Relaxed surfaces of VO4H3 (C2)

Miller indices refer to the conventional cell with roughly a = 11.6 Å, b = 3.6 Å, c = 16.4 Å, beta = 95.0°. A slab's termination, or an adsorbate's site, needn't be the most stable one. Unless it was free, the lattice is the bulk crystal's, which may come from another functional.

A (001) slab (12 H, 16 O and 4 V atoms), relaxed in r2SCAN+rVV10:
32
Lattice="3.6209 0 0 -1.8105 5.6966 0 0 0 29.3838" pbc="T T F"
O 1.834 0.321 7.275
O 0.02 3.086 7.478
V 1.836 0.517 8.818
V 0.022 2.899 9.024
O 0.02 0.883 9.213
O 1.829 2.432 9.322
O 0.009 4.599 9.63
H -0.168 5.441 11.282
O -0.029 2.384 11.58
H 2.821 1.791 11.685
H 0.978 1.061 11.856
O 1.706 0.403 11.999
H -0.054 2.991 12.356
H -0.138 4.927 13.273
O -0.159 4.052 13.722
H 0.58 4.025 14.375
H -1.23 3.929 15.008
O 1.651 3.903 15.662
H 1.672 3.027 16.111
H 1.757 4.963 17.028
O 1.706 1.854 17.385
H 0.978 1.197 17.528
H 2.821 0.467 17.699
O 1.781 5.57 17.804
H 1.643 2.513 18.101
O 1.82 3.356 19.754
O 0.018 5.523 20.062
O 0.02 1.375 20.171
V 1.832 5.056 20.36
V 1.836 1.741 20.566
O 1.83 4.869 21.906
O 1.834 1.937 22.109

A (001) slab (24 H, 32 O and 8 V atoms), relaxed in r2SCAN+rVV10 with the first 36 atoms held:
64
Lattice="3.6209 0 0 -1.8105 5.6966 0 0 0 46.0749" pbc="T T F"
O -0.158 4.053 13.722
H 0.581 4.025 14.376
H -1.23 3.929 15.008
O 1.652 3.901 15.662
H 1.672 3.024 16.107
H 1.757 4.958 17.029
O 1.706 1.849 17.377
H 0.978 1.193 17.522
H 2.821 0.466 17.694
O 1.78 5.568 17.803
H 1.647 2.507 18.094
O 1.82 3.352 19.737
O 0.018 5.526 20.052
O 0.02 1.376 20.168
V 1.831 5.054 20.342
V 1.835 1.744 20.562
O 1.83 4.855 21.886
O 1.833 1.953 22.104
O 0.023 3.743 23.971
O 0.019 0.842 24.189
V 0.025 3.953 25.513
V 0.021 0.643 25.733
O 1.83 4.321 25.906
O 1.828 0.171 26.023
O 0.009 2.344 26.338
H -0.163 3.189 27.981
O -0.031 0.129 28.272
H 1.01 5.231 28.381
H -0.833 4.504 28.553
O -0.104 3.848 28.698
H -0.054 0.738 29.046
H -0.138 2.672 29.967
O -0.158 1.795 30.413
H 0.581 1.767 31.067
H 2.391 1.671 31.699
O 1.652 1.644 32.353
O 1.834 0.321 7.274
O 0.02 3.087 7.476
V 1.836 0.518 8.816
V 0.022 2.9 9.022
O 0.02 0.884 9.212
O 1.829 2.433 9.32
O 0.009 4.6 9.628
H -0.17 5.44 11.282
O -0.03 2.384 11.579
H 2.821 1.791 11.685
H 0.976 1.061 11.856
O 1.705 0.403 11.998
H -0.053 2.992 12.355
H -0.138 4.928 13.273
H 1.673 0.769 32.802
H 1.757 2.705 33.72
O -0.106 5.293 34.077
H -0.834 4.636 34.219
H 1.01 3.905 34.39
O 1.781 3.312 34.495
H 1.64 0.256 34.793
O 1.82 1.097 36.447
O 0.018 3.264 36.755
O 1.831 4.812 36.863
V 1.832 2.797 37.052
V 0.025 5.179 37.258
O 1.83 2.609 38.599
O 0.024 5.376 38.801
